Relaxed surfaces of AgGaO2 (R-3m)

Miller indices refer to the conventional cell with roughly a = 3.0 Å, c = 18.4 Å. A slab's termination, or an adsorbate's site, needn't be the most stable one. Unless it was free, the lattice is the bulk crystal's, which may come from another functional.

A (01-12) slab (6 Ag, 6 Ga and 12 O atoms), relaxed in r2SCAN+rVV10:
24
Lattice="2.964 0 0 0 6.3861 0 0 0 27.879" pbc="T T F"
O 0 2.932 7.143
Ag 0 4.958 7.688
Ga 1.482 1.953 7.787
O 0 0.617 8.2
O 1.482 2.276 9.689
Ga 0 1.066 10.188
Ag 1.482 4.29 10.214
O 1.482 6.29 10.76
O 0 1.604 12.119
Ga 1.482 0.433 12.696
Ag 0 3.614 12.694
O 0 5.626 13.262
O 1.482 0.955 14.617
Ag 1.482 2.968 15.185
Ga 0 6.148 15.183
O 1.482 4.977 15.76
O 0 0.291 17.119
Ag 0 2.292 17.665
Ga 1.482 5.515 17.691
O 0 4.305 18.19
O 1.482 5.964 19.679
Ga 0 4.629 20.092
Ag 1.482 1.624 20.191
O 1.482 3.649 20.736
